Relaxed point defects in In3Sc3S2Se4 (P-3m1)

Each is one defect in a periodic cell, named by the atoms that it adds and removes. Nearby atoms may have rearranged, and its site needn't be the most stable one. Unless it was free, the lattice is the bulk crystal's, which may come from another functional.

In in place of one S atom (In22S13Sc21Se28, charge -3), relaxed in r2SCAN+rVV10:
84
Lattice="-7.6806 -6.6516 0 -9.6008 3.3258 0 -1.9202 3.3258 -22.6215" pbc="T T T"
In -7.268 0.089 -22.551
In -5.835 3.294 -22.551
In -15.414 -0.293 -22.477
In -2.299 3.384 -22.506
S -17.267 1.049 -20.299
S -9.557 1.057 -20.261
S -13.459 1.027 -20.244
S -11.538 4.419 -20.246
S -11.538 -2.331 -20.122
S -5.788 1.094 -20.102
S -7.624 4.393 -20.115
Sc -11.507 2.17 -19.024
Sc -9.587 -1.135 -18.949
Sc -15.338 2.158 -18.92
Sc -9.611 5.491 -18.925
Sc -13.421 -1.135 -18.844
Sc -3.821 2.143 -18.829
Sc -7.702 2.164 -18.845
Se -9.57 -3.355 -17.309
Se -7.69 -0.079 -17.306
Se -15.373 -0.024 -17.305
Se -11.479 -0.008 -17.342
Se -13.411 3.235 -17.302
Se -9.641 3.283 -17.322
Se -5.759 3.283 -17.201
In -9.591 1.074 -15.162
In -11.513 4.425 -15.157
In -7.687 -2.26 -15.121
In -11.507 -2.213 -15.148
In -5.765 1.037 -15.143
In -13.433 1.051 -15.149
In -7.723 4.415 -15.138
Se -11.514 2.219 -12.873
Se -3.846 2.225 -12.863
Se -17.282 -1.116 -12.807
Se -13.462 -1.121 -12.832
Se -9.593 -1.11 -12.841
Se -5.759 -1.138 -12.841
Se -7.668 2.221 -12.846
Sc -13.436 -3.32 -11.299
Sc -9.602 -3.322 -11.304
Sc -15.371 -0.006 -11.277
Sc -11.524 0.01 -11.326
Sc -7.672 -0.001 -11.316
Sc -3.838 0.001 -11.336
Sc -9.596 3.317 -11.303
Se -11.516 -2.195 -9.782
Se -7.693 -2.204 -9.767
Se -13.445 1.13 -9.781
Se -9.598 1.109 -9.802
Se -5.736 1.118 -9.787
Se -1.925 1.095 -9.782
Se -15.355 -2.225 -9.711
In -11.459 -4.371 -7.513
In -7.728 -4.396 -7.465
In -13.391 -1.041 -7.485
In -5.825 -1.05 -7.492
In -11.511 2.177 -7.496
In -7.678 2.163 -7.47
In -9.597 -1.046 -7.387
Se -13.434 -3.288 -5.383
Se -5.765 -3.273 -5.369
Se -3.85 0.047 -5.402
Se -9.6 3.36 -5.385
Se -9.6 -3.221 -5.27
Se -11.472 0.034 -5.225
Se -7.716 0.006 -5.211
Sc -9.599 -5.488 -3.809
Sc -15.364 -2.176 -3.813
Sc -3.852 -2.172 -3.791
Sc -5.757 1.175 -3.785
Sc -11.547 -2.177 -3.653
Sc -7.653 -2.201 -3.625
Sc -9.591 1.181 -3.608
S -7.66 -4.465 -2.451
S -13.507 -1.045 -2.458
S -1.968 -0.974 -2.469
S -11.546 -4.434 -2.434
S -5.682 -1.054 -2.424
S -7.621 2.343 -2.443
In -9.583 -1.07 -1.671
In -9.594 -3.669 -0.42
In -11.778 0.201 -0.411
In -7.387 0.243 -0.435

In in place of one S atom (In22S13Sc21Se28, charge +2, atomic moments summing to 0.5 μB), relaxed in r2SCAN+rVV10:
84
Lattice="-7.6806 -6.6516 0 -9.6008 3.3258 0 -1.9202 3.3258 -22.6215" pbc="T T T"
In -9.619 3.3 -22.067
In -13.417 3.282 -22.028
S -5.672 1.004 -20.397
S -13.41 1.073 -20.363
S -9.62 1.076 -20.368
S -7.759 4.327 -20.418
S -11.519 -2.296 -20.282
S -17.289 1.043 -20.334
S -11.527 4.346 -20.296
Sc -13.412 -1.172 -18.97
Sc -9.582 -1.197 -18.96
Sc -15.381 2.133 -18.956
Sc -7.699 2.154 -18.96
Sc -11.525 2.135 -18.867
Sc -3.845 2.186 -18.889
Sc -9.588 5.533 -18.928
Se -9.589 -3.37 -17.361
Se -15.339 -0.075 -17.42
Se -11.531 -0.086 -17.394
Se -7.67 -0.044 -17.425
Se -13.457 3.267 -17.37
Se -9.569 3.269 -17.397
Se -5.791 3.279 -17.431
In -11.544 -2.253 -15.076
In -7.659 -2.238 -15.112
In -13.438 1.064 -15.107
In -9.595 1.075 -15.114
In -5.771 1.086 -15.116
In -11.518 4.394 -15.105
In -7.671 4.413 -15.09
Se -17.275 -1.117 -12.865
Se -9.607 -1.123 -12.874
Se -5.749 -1.116 -12.859
Se -11.519 2.203 -12.857
Se -7.681 2.226 -12.857
Se -3.844 2.21 -12.857
Se -13.447 -1.117 -12.835
Sc -13.436 -3.326 -11.306
Sc -9.593 -3.335 -11.33
Sc -15.369 -0.001 -11.313
Sc -11.521 -0.005 -11.314
Sc -7.68 0.007 -11.339
Sc -3.834 0.001 -11.322
Sc -9.601 3.325 -11.318
Se -11.506 -2.221 -9.768
Se -7.685 -2.194 -9.8
Se -13.452 1.117 -9.765
Se -9.598 1.113 -9.782
Se -5.752 1.117 -9.771
Se -1.909 1.105 -9.77
Se -15.366 -2.214 -9.725
In -7.72 -4.347 -7.608
In -13.4 -1.08 -7.599
In -7.694 2.183 -7.595
In -11.461 -4.421 -7.531
In -9.595 -1.077 -7.506
In -5.797 -1.045 -7.537
In -11.552 2.2 -7.511
Se -13.463 -3.324 -5.292
Se -5.707 -3.274 -5.268
Se -9.603 3.448 -5.325
Se -9.609 -3.197 -5.157
Se -11.492 0.038 -5.159
Se -7.738 0.029 -5.152
Se -3.871 0.052 -5.23
Sc -11.67 -2.247 -3.762
Sc -9.611 1.351 -3.764
Sc -9.636 -5.452 -3.704
Sc -15.344 -2.163 -3.705
Sc -7.538 -2.241 -3.749
Sc -5.802 1.112 -3.652
Sc -3.805 -2.148 -3.645
S -11.556 -4.376 -2.303
S -7.65 -4.375 -2.336
S -13.416 -1.077 -2.278
S -1.915 -0.987 -2.32
S -7.694 2.316 -2.306
S -5.788 -1.081 -2.241
In -9.627 -0.818 -1.536
In -13.494 -3.273 -0.205
In -0.055 0.018 -0.159
In -5.771 -3.328 -0.13
In -3.748 0.072 -0.106
In -9.578 -3.489 -0.001

In in place of one S atom (In22S13Sc21Se28, charge -2, atomic moments summing to 0.6 μB), loosely relaxed in r2SCAN+rVV10:
84
Lattice="-7.6806 -6.6516 0 -9.6008 3.3258 0 -1.9202 3.3258 -22.6215" pbc="T T T"
In -5.837 3.313 -22.555
In -2.301 3.276 -22.473
In -15.3 -0.124 -22.35
In -7.511 0.103 -22.416
S -13.466 1.037 -20.266
S -17.269 1.065 -20.316
S -9.562 1.054 -20.283
S -11.533 4.421 -20.262
S -7.639 4.41 -20.158
S -11.533 -2.315 -20.14
S -5.796 1.077 -20.147
Sc -11.507 2.177 -19.021
Sc -13.428 -1.129 -18.853
Sc -9.596 -1.13 -18.933
Sc -15.34 2.16 -18.906
Sc -7.704 2.168 -18.865
Sc -3.822 2.151 -18.85
Sc -9.617 5.497 -18.923
Se -9.579 -3.352 -17.31
Se -7.685 -0.064 -17.308
Se -15.376 -0.032 -17.304
Se -11.489 -0.006 -17.343
Se -13.415 3.246 -17.321
Se -9.636 3.292 -17.341
Se -5.764 3.286 -17.242
In -11.512 -2.215 -15.134
In -7.683 -2.25 -15.108
In -13.435 1.067 -15.137
In -9.597 1.09 -15.144
In -5.756 1.054 -15.139
In -11.514 4.415 -15.139
In -7.712 4.413 -15.131
Se -11.512 2.221 -12.851
Se -3.846 2.221 -12.853
Se -17.279 -1.119 -12.819
Se -13.453 -1.115 -12.831
Se -9.596 -1.106 -12.841
Se -5.751 -1.126 -12.834
Se -7.671 2.226 -12.84
Sc -13.436 -3.318 -11.299
Sc -9.6 -3.327 -11.312
Sc -15.367 -0.004 -11.287
Sc -11.522 0.013 -11.318
Sc -7.67 0.006 -11.318
Sc -3.831 0.004 -11.32
Sc -9.594 3.321 -11.296
Se -11.512 -2.196 -9.786
Se -7.691 -2.203 -9.786
Se -13.447 1.128 -9.772
Se -9.589 1.109 -9.79
Se -5.734 1.12 -9.773
Se -1.917 1.101 -9.768
Se -15.357 -2.216 -9.712
In -11.452 -4.37 -7.52
In -7.727 -4.38 -7.49
In -5.824 -1.062 -7.506
In -13.387 -1.048 -7.507
In -11.501 2.168 -7.503
In -7.673 2.174 -7.499
In -9.592 -1.07 -7.432
Se -13.426 -3.281 -5.355
Se -3.844 0.037 -5.422
Se -9.578 3.353 -5.37
Se -5.764 -3.292 -5.349
Se -9.606 -3.215 -5.24
Se -11.462 0.008 -5.225
Se -7.716 0.003 -5.231
Sc -9.597 -5.498 -3.818
Sc -15.355 -2.185 -3.766
Sc -3.836 -2.183 -3.804
Sc -5.753 1.155 -3.796
Sc -11.577 -2.197 -3.65
Sc -7.63 -2.218 -3.652
Sc -9.584 1.192 -3.641
S -1.956 -0.988 -2.486
S -11.539 -4.455 -2.441
S -7.67 -4.468 -2.435
S -5.677 -1.067 -2.444
S -13.503 -1.03 -2.415
S -7.606 2.303 -2.418
In -9.585 -1.075 -1.642
In -7.315 0.187 -0.475
In -9.615 -3.701 -0.449
In -11.816 0.207 -0.438

In in place of one Se atom (In22S14Sc21Se27, charge +1), relaxed in r2SCAN+rVV10:
84
Lattice="-7.6806 -6.6516 0 -9.6008 3.3258 0 -1.9202 3.3258 -22.6215" pbc="T T T"
S -7.66 -2.12 -20.451
S -11.551 4.495 -20.466
S -11.549 -2.144 -20.41
S -13.46 1.162 -20.378
S -9.59 1.18 -20.426
S -5.771 1.181 -20.383
S -7.626 4.5 -20.405
Sc -17.266 -1.042 -19.146
Sc -9.595 -1.022 -19.086
Sc -11.535 2.31 -19.051
Sc -3.855 2.256 -19.054
Sc -13.416 -1.028 -19.007
Sc -15.358 2.304 -19.003
Sc -7.703 2.292 -19.036
Se -9.584 -3.258 -17.561
Se -9.601 3.452 -17.615
Se -13.424 3.406 -17.459
Se -15.421 0.088 -17.421
Se -11.496 0.066 -17.447
Se -7.708 0.071 -17.446
Se -5.721 3.424 -17.4
In -11.435 -2.256 -15.563
In -7.781 -2.216 -15.595
In -13.408 1.083 -15.127
In -11.353 4.319 -15.112
In -7.864 4.259 -15.14
In -5.749 1.085 -15.046
In -9.683 1.33 -14.964
In -9.596 -1.28 -13.473
Se -13.334 -1.19 -12.872
Se -17.264 -1.234 -12.754
Se -5.86 -1.164 -12.849
Se -3.84 2.122 -12.787
Se -11.566 2.147 -12.702
Se -7.675 2.127 -12.737
Sc -15.367 -0.082 -11.309
Sc -5.72 3.283 -11.268
Sc -9.591 -3.48 -11.22
Sc -3.874 -0.058 -11.232
Sc -11.612 -0.013 -11.187
Sc -7.589 -0.015 -11.167
Sc -9.586 3.245 -11.2
Se -7.675 -2.287 -9.762
Se -15.328 -2.266 -9.707
Se -11.484 -2.27 -9.742
Se -13.48 1.036 -9.7
Se -9.597 0.977 -9.735
Se -1.949 1.02 -9.646
Se -5.764 1.067 -9.65
In -7.668 -4.429 -7.465
In -11.505 -4.414 -7.383
In -9.592 -1.157 -7.445
In -5.779 -1.151 -7.365
In -13.423 -1.15 -7.429
In -11.502 2.152 -7.37
In -7.724 2.209 -7.405
Se -13.454 -3.334 -5.176
Se -9.605 -3.331 -5.157
Se -5.76 -3.338 -5.176
Se -11.516 -0.02 -5.16
Se -7.687 -0.001 -5.182
Se -3.839 -0.007 -5.2
Se -9.611 3.329 -5.17
Sc -9.605 -5.541 -3.611
Sc -15.367 -2.215 -3.611
Sc -11.527 -2.225 -3.604
Sc -7.678 -2.218 -3.617
Sc -3.838 -2.227 -3.623
Sc -9.61 1.113 -3.614
Sc -5.767 1.109 -3.625
S -5.758 -1.097 -2.261
S -11.524 -4.44 -2.237
S -7.685 -4.422 -2.233
S -13.45 -1.105 -2.241
S -9.597 -1.096 -2.23
S -1.925 -1.107 -2.238
S -7.683 2.223 -2.242
In -7.693 -6.613 -0.05
In -7.663 0.024 -0.099
In -13.419 -3.291 -0.012
In -9.611 -3.293 -0.021
In -5.747 -3.284 -0.02
In -11.543 0.021 -0.038
In -3.845 0.023 -0.017

In in place of one Se atom (In22S14Sc21Se27, charge +3), relaxed in r2SCAN+rVV10:
84
Lattice="-7.6806 -6.6516 0 -9.6008 3.3258 0 -1.9202 3.3258 -22.6215" pbc="T T T"
S -11.54 -2.215 -20.354
S -17.275 1.09 -20.36
S -13.449 1.081 -20.366
S -9.58 1.113 -20.367
S -5.769 1.117 -20.362
S -11.504 4.439 -20.368
S -7.676 4.431 -20.318
Sc -9.596 -1.113 -19.058
Sc -13.439 -1.121 -19.006
Sc -15.324 2.221 -19.027
Sc -11.542 2.238 -19.04
Sc -7.682 2.214 -19.017
Sc -3.851 2.185 -19.025
Sc -9.59 5.549 -19.019
Se -13.433 3.322 -17.459
Se -9.6 -3.336 -17.418
Se -15.406 0.027 -17.371
Se -11.519 0 -17.426
Se -7.679 0.001 -17.425
Se -9.598 3.28 -17.396
Se -5.714 3.351 -17.362
In -9.591 1.119 -15.587
In -11.527 -2.214 -15.547
In -7.69 -2.23 -15.545
In -13.461 1.142 -15.062
In -11.552 4.388 -15.073
In -5.71 1.084 -15.041
In -7.689 4.428 -15.036
In -9.618 -1.063 -13.491
Se -17.323 -1.061 -12.862
Se -13.362 -1.11 -12.866
Se -5.846 -1.095 -12.85
Se -7.699 2.144 -12.858
Se -3.787 2.279 -12.859
Se -11.515 2.129 -12.835
Sc -13.43 -3.298 -11.311
Sc -15.4 -0.012 -11.316
Sc -3.838 0.002 -11.323
Sc -9.584 3.293 -11.316
Sc -9.594 -3.476 -11.157
Sc -11.649 0.066 -11.14
Sc -7.563 0.072 -11.148
Se -15.362 -2.224 -9.792
Se -11.491 -2.213 -9.78
Se -7.705 -2.209 -9.78
Se -9.6 1.08 -9.776
Se -1.923 1.044 -9.716
Se -13.51 1.136 -9.718
Se -5.709 1.139 -9.717
In -7.656 -4.426 -7.415
In -13.442 -1.137 -7.403
In -9.6 -1.108 -7.406
In -7.711 2.238 -7.406
In -11.504 -4.412 -7.347
In -5.794 -1.106 -7.339
In -11.502 2.182 -7.331
Se -13.445 -3.334 -5.179
Se -9.599 -3.326 -5.175
Se -5.759 -3.328 -5.183
Se -11.526 -0.01 -5.164
Se -7.691 0.008 -5.174
Se -3.843 -0.004 -5.194
Se -9.607 3.325 -5.172
Sc -9.603 -5.539 -3.614
Sc -15.364 -2.218 -3.613
Sc -11.523 -2.223 -3.608
Sc -7.68 -2.215 -3.614
Sc -3.843 -2.224 -3.612
Sc -9.609 1.11 -3.605
Sc -5.768 1.106 -3.615
S -11.523 -4.437 -2.234
S -7.681 -4.429 -2.239
S -13.442 -1.111 -2.229
S -9.6 -1.107 -2.224
S -5.76 -1.108 -2.237
S -1.93 -1.105 -2.227
S -7.683 2.22 -2.234
In -13.444 -3.333 -0.053
In -11.525 0.002 -0.073
In -7.673 0.006 -0.069
In -3.847 0.009 -0.055
In -7.682 -6.638 -0.044
In -9.599 -3.328 -0.041
In -5.761 -3.323 -0.047

In in place of one Se atom (In22S14Sc21Se27, charge -1), loosely relaxed in r2SCAN+rVV10:
84
Lattice="-7.6806 -6.6516 0 -9.6008 3.3258 0 -1.9202 3.3258 -22.6215" pbc="T T T"
In -15.361 0.056 -22.587
In -9.568 -3.245 -22.494
S -13.415 1.183 -20.514
S -9.513 1.175 -20.545
S -5.653 1.171 -20.483
S -7.587 4.516 -20.46
S -11.428 -2.148 -20.375
S -17.219 1.179 -20.432
S -11.45 4.605 -20.443
Sc -11.448 2.329 -19.18
Sc -13.407 -1.002 -19.061
Sc -7.589 2.267 -19.114
Sc -3.826 2.288 -19.061
Sc -17.178 -1.051 -19.049
Sc -9.538 -0.999 -19.03
Sc -15.31 2.294 -19.044
Se -11.47 0.205 -17.653
Se -9.492 3.341 -17.646
Se -13.356 3.436 -17.566
Se -15.281 0.094 -17.469
Se -7.596 0.094 -17.515
Se -5.696 3.399 -17.502
In -9.428 -3.237 -16.906
In -11.569 -1.927 -15.459
In -11.352 4.213 -15.392
In -15.229 -2.163 -15.168
In -5.656 1.051 -15.183
In -13.26 0.967 -15.139
In -9.8 1.246 -15.14
In -7.937 -2.229 -14.683
Se -5.878 -1.231 -12.864
Se -17.353 -1.185 -12.806
Se -7.756 2.138 -12.838
Se -3.88 2.144 -12.837
Se -13.523 -1.169 -12.697
Se -9.708 -1.19 -12.74
Se -11.599 2.082 -12.672
Sc -9.684 -3.419 -11.255
Sc -7.757 -0.066 -11.273
Sc -3.899 -0.047 -11.289
Sc -9.656 3.229 -11.261
Sc -5.812 3.235 -11.302
Sc -15.442 -0.096 -11.229
Sc -11.626 -0.084 -11.162
Se -5.827 1.03 -9.753
Se -15.422 -2.311 -9.7
Se -11.59 -2.326 -9.666
Se -7.754 -2.28 -9.701
Se -9.642 1.047 -9.678
Se -1.986 1.029 -9.71
Se -13.543 1.068 -9.672
In -7.708 -4.483 -7.473
In -13.482 -1.148 -7.456
In -5.813 -1.118 -7.457
In -3.888 2.147 -7.457
In -7.694 2.159 -7.462
In -9.63 -1.151 -7.45
In -11.562 2.182 -7.435
Se -13.445 -3.338 -5.194
Se -9.61 -3.338 -5.2
Se -5.768 -3.321 -5.198
Se -11.529 -0.007 -5.187
Se -7.694 -0.009 -5.171
Se -3.855 -0.014 -5.175
Se -9.605 3.31 -5.204
Sc -9.604 -5.548 -3.639
Sc -15.369 -2.217 -3.644
Sc -11.526 -2.224 -3.638
Sc -7.683 -2.223 -3.629
Sc -3.841 -2.22 -3.626
Sc -9.602 1.109 -3.626
Sc -5.775 1.108 -3.621
S -11.519 -4.431 -2.269
S -7.677 -4.424 -2.285
S -13.431 -1.104 -2.269
S -9.599 -1.114 -2.25
S -1.925 -1.107 -2.26
S -7.689 2.232 -2.278
S -5.759 -1.104 -2.226
In -11.484 0.042 -0.091
In -7.659 0.084 -0.058
In -3.777 0.067 -0.067
In -9.576 -3.34 -0.009
In -5.736 -3.33 -0.031

In in place of one Se atom (In22S14Sc21Se27, charge -3), loosely relaxed in r2SCAN+rVV10:
84
Lattice="-7.6806 -6.6516 0 -9.6008 3.3258 0 -1.9202 3.3258 -22.6215" pbc="T T T"
In -15.404 0.047 -22.608
In -11.516 -0.029 -22.608
In -7.694 -0.046 -22.591
In -9.637 3.354 -22.593
In -5.721 3.377 -22.618
In -9.59 -3.277 -22.481
S -9.611 1.136 -20.559
S -13.452 1.153 -20.558
S -5.732 1.139 -20.544
S -11.518 4.526 -20.47
S -7.696 4.51 -20.531
S -11.489 -2.175 -20.434
S -17.307 1.123 -20.418
Sc -7.679 2.263 -19.196
Sc -13.464 -1.064 -19.119
Sc -15.355 2.281 -19.113
Sc -11.512 2.28 -19.149
Sc -9.598 -1.106 -18.956
Sc -17.304 -1.048 -18.977
Sc -3.817 2.286 -19.018
Se -15.297 0.048 -17.558
Se -11.551 0.139 -17.633
Se -7.642 0.134 -17.635
Se -13.464 3.347 -17.598
Se -9.556 3.314 -17.633
Se -5.823 3.373 -17.625
In -9.603 -3.297 -16.979
In -11.672 -2.057 -15.52
In -7.609 -1.984 -15.487
In -11.448 4.245 -15.468
In -15.008 -2.155 -15.141
In -5.836 0.756 -15.066
In -13.432 1.038 -15.078
In -9.867 1.242 -15.083
Se -17.253 -1.145 -12.795
Se -9.625 -1.138 -12.765
Se -3.843 2.147 -12.78
Se -7.678 2.169 -12.819
Se -5.72 -1.164 -12.629
Se -13.454 -1.117 -12.619
Se -11.551 2.13 -12.635
Sc -9.592 -3.372 -11.322
Sc -7.699 -0.041 -11.262
Sc -9.591 3.31 -11.281
Sc -5.74 3.268 -11.266
Sc -15.384 -0.05 -11.173
Sc -11.508 -0.06 -11.157
Sc -3.829 -0.019 -11.176
Se -15.365 -2.29 -9.665
Se -7.717 -2.246 -9.662
Se -9.576 1.095 -9.665
Se -5.783 1.089 -9.666
Se -1.883 1.1 -9.675
Se -11.503 -2.299 -9.65
Se -13.446 1.073 -9.555
In -7.665 -4.462 -7.485
In -13.45 -1.165 -7.454
In -9.596 -1.111 -7.476
In -5.795 -1.11 -7.457
In -11.506 2.221 -7.464
In -7.685 2.184 -7.457
In -3.841 2.171 -7.462
Se -13.446 -3.35 -5.171
Se -9.6 -3.328 -5.204
Se -5.755 -3.32 -5.18
Se -11.528 0.004 -5.19
Se -3.859 -0.013 -5.167
Se -9.596 3.324 -5.171
Se -7.683 -0.004 -5.145
Sc -9.607 -5.541 -3.634
Sc -15.363 -2.217 -3.625
Sc -11.525 -2.22 -3.64
Sc -7.682 -2.223 -3.617
Sc -3.84 -2.216 -3.613
Sc -9.602 1.112 -3.614
Sc -5.771 1.102 -3.594
S -11.524 -4.419 -2.264
S -7.688 -4.427 -2.285
S -13.424 -1.099 -2.266
S -9.61 -1.121 -2.266
S -1.922 -1.099 -2.265
S -7.687 2.231 -2.255
S -5.759 -1.117 -2.209
In -11.482 0.038 -0.03

In in place of one Se atom (In22S14Sc21Se27, charge +2, atomic moments summing to 0.5 μB), relaxed in r2SCAN+rVV10:
84
Lattice="-7.6806 -6.6516 0 -9.6008 3.3258 0 -1.9202 3.3258 -22.6215" pbc="T T T"
S -11.54 -2.169 -20.371
S -13.454 1.131 -20.36
S -9.584 1.149 -20.391
S -17.271 1.16 -20.391
S -5.774 1.152 -20.364
S -11.531 4.475 -20.423
S -7.643 4.477 -20.363
Sc -17.266 -1.079 -19.08
Sc -9.594 -1.056 -19.051
Sc -13.421 -1.062 -18.998
Sc -3.854 2.225 -19.039
Sc -15.346 2.268 -18.999
Sc -11.531 2.288 -19.037
Sc -7.7 2.268 -19.02
Se -9.593 -3.301 -17.481
Se -13.428 3.374 -17.454
Se -9.599 3.386 -17.517
Se -11.506 0.046 -17.417
Se -7.697 0.049 -17.416
Se -15.415 0.058 -17.381
Se -5.714 3.395 -17.378
In -11.483 -2.211 -15.585
In -7.728 -2.197 -15.594
In -9.626 1.223 -15.197
In -13.443 1.122 -15.088
In -11.466 4.356 -15.097
In -7.758 4.357 -15.087
In -5.721 1.088 -15.035
In -9.607 -1.305 -13.459
Se -13.354 -1.153 -12.882
Se -5.854 -1.139 -12.857
Se -17.288 -1.16 -12.818
Se -11.542 2.145 -12.783
Se -7.688 2.141 -12.807
Se -3.813 2.185 -12.833
Sc -15.387 -0.055 -11.318
Sc -3.856 -0.033 -11.286
Sc -9.585 3.267 -11.265
Sc -5.735 3.309 -11.301
Sc -9.59 -3.489 -11.186
Sc -11.628 0.023 -11.18
Sc -7.582 0.023 -11.172
Se -15.341 -2.252 -9.756
Se -7.688 -2.251 -9.771
Se -11.49 -2.246 -9.771
Se -9.6 1.02 -9.767
Se -1.937 1.02 -9.686
Se -13.494 1.077 -9.721
Se -5.742 1.096 -9.696
In -11.508 -4.417 -7.366
In -7.661 -4.434 -7.434
In -13.433 -1.144 -7.419
In -9.598 -1.132 -7.426
In -5.783 -1.123 -7.352
In -11.502 2.163 -7.35
In -7.718 2.221 -7.409
Se -13.451 -3.335 -5.182
Se -9.603 -3.331 -5.17
Se -5.76 -3.332 -5.185
Se -11.521 -0.016 -5.165
Se -7.689 0.006 -5.181
Se -3.84 -0.005 -5.199
Se -9.609 3.326 -5.174
Sc -9.604 -5.542 -3.613
Sc -15.367 -2.216 -3.616
Sc -11.527 -2.225 -3.609
Sc -7.68 -2.215 -3.621
Sc -3.839 -2.224 -3.621
Sc -9.611 1.112 -3.611
Sc -5.765 1.108 -3.622
S -5.759 -1.104 -2.254
S -11.524 -4.438 -2.237
S -7.684 -4.422 -2.242
S -13.448 -1.106 -2.243
S -9.598 -1.102 -2.231
S -1.927 -1.107 -2.234
S -7.682 2.221 -2.241
In -7.668 0.015 -0.099
In -7.687 -6.619 -0.041
In -13.432 -3.303 -0.025
In -9.605 -3.307 -0.023
In -5.755 -3.306 -0.02
In -11.538 0.01 -0.049
In -3.847 0.017 -0.028

In in place of one Se atom (In22S14Sc21Se27, charge -2, atomic moments summing to 0.6 μB), loosely relaxed in r2SCAN+rVV10:
84
Lattice="-7.6806 -6.6516 0 -9.6008 3.3258 0 -1.9202 3.3258 -22.6215" pbc="T T T"
In -11.487 -0.011 -22.61
In -7.662 -0.021 -22.619
In -15.368 0.052 -22.578
In -9.556 -3.246 -22.494
S -13.423 1.168 -20.521
S -9.543 1.155 -20.536
S -5.685 1.155 -20.502
S -7.626 4.519 -20.473
S -11.463 4.568 -20.469
S -11.451 -2.154 -20.406
S -17.247 1.153 -20.411
Sc -11.461 2.314 -19.166
Sc -13.425 -1.031 -19.066
Sc -15.318 2.296 -19.063
Sc -7.609 2.262 -19.134
Sc -3.798 2.296 -19.05
Sc -9.553 -1.05 -18.992
Sc -17.227 -1.046 -19.01
Se -7.604 0.113 -17.551
Se -11.49 0.182 -17.642
Se -9.505 3.335 -17.629
Se -13.386 3.395 -17.582
Se -15.283 0.079 -17.487
Se -5.74 3.383 -17.534
In -9.555 -3.292 -16.962
In -11.594 -1.942 -15.451
In -11.351 4.24 -15.39
In -15.163 -2.125 -15.195
In -5.69 0.945 -15.16
In -13.287 0.989 -15.119
In -9.796 1.256 -15.12
In -7.863 -2.057 -14.997
Se -17.32 -1.167 -12.82
Se -9.684 -1.174 -12.758
Se -5.798 -1.199 -12.754
Se -7.734 2.143 -12.843
Se -3.872 2.137 -12.821
Se -13.508 -1.15 -12.667
Se -11.592 2.097 -12.66
Sc -9.647 -3.406 -11.294
Sc -7.733 -0.067 -11.278
Sc -5.793 3.244 -11.299
Sc -9.639 3.263 -11.282
Sc -15.43 -0.07 -11.216
Sc -11.589 -0.082 -11.162
Sc -3.889 -0.049 -11.244
Se -15.407 -2.305 -9.701
Se -11.562 -2.324 -9.669
Se -7.752 -2.271 -9.688
Se -9.62 1.061 -9.686
Se -5.82 1.055 -9.72
Se -1.951 1.057 -9.704
Se -13.51 1.059 -9.617
In -7.701 -4.48 -7.493
In -13.483 -1.168 -7.465
In -9.629 -1.137 -7.468
In -5.82 -1.12 -7.462
In -3.881 2.148 -7.469
In -11.548 2.194 -7.455
In -7.704 2.168 -7.476
Se -13.45 -3.349 -5.182
Se -9.611 -3.335 -5.207
Se -5.764 -3.321 -5.194
Se -11.535 -0.006 -5.192
Se -7.691 -0.007 -5.162
Se -3.865 -0.02 -5.173
Se -9.605 3.316 -5.189
Sc -9.612 -5.546 -3.638
Sc -15.367 -2.218 -3.635
Sc -11.531 -2.225 -3.638
Sc -7.685 -2.225 -3.627
Sc -3.843 -2.223 -3.618
Sc -9.607 1.108 -3.622
Sc -5.774 1.104 -3.604
S -11.523 -4.425 -2.259
S -7.687 -4.428 -2.288
S -13.43 -1.105 -2.262
S -9.606 -1.119 -2.256
S -1.924 -1.104 -2.257
S -7.695 2.229 -2.264
S -5.762 -1.116 -2.218
In -11.472 0.041 -0.063
In -7.66 0.057 -0.015
In -3.776 0.067 -0.023
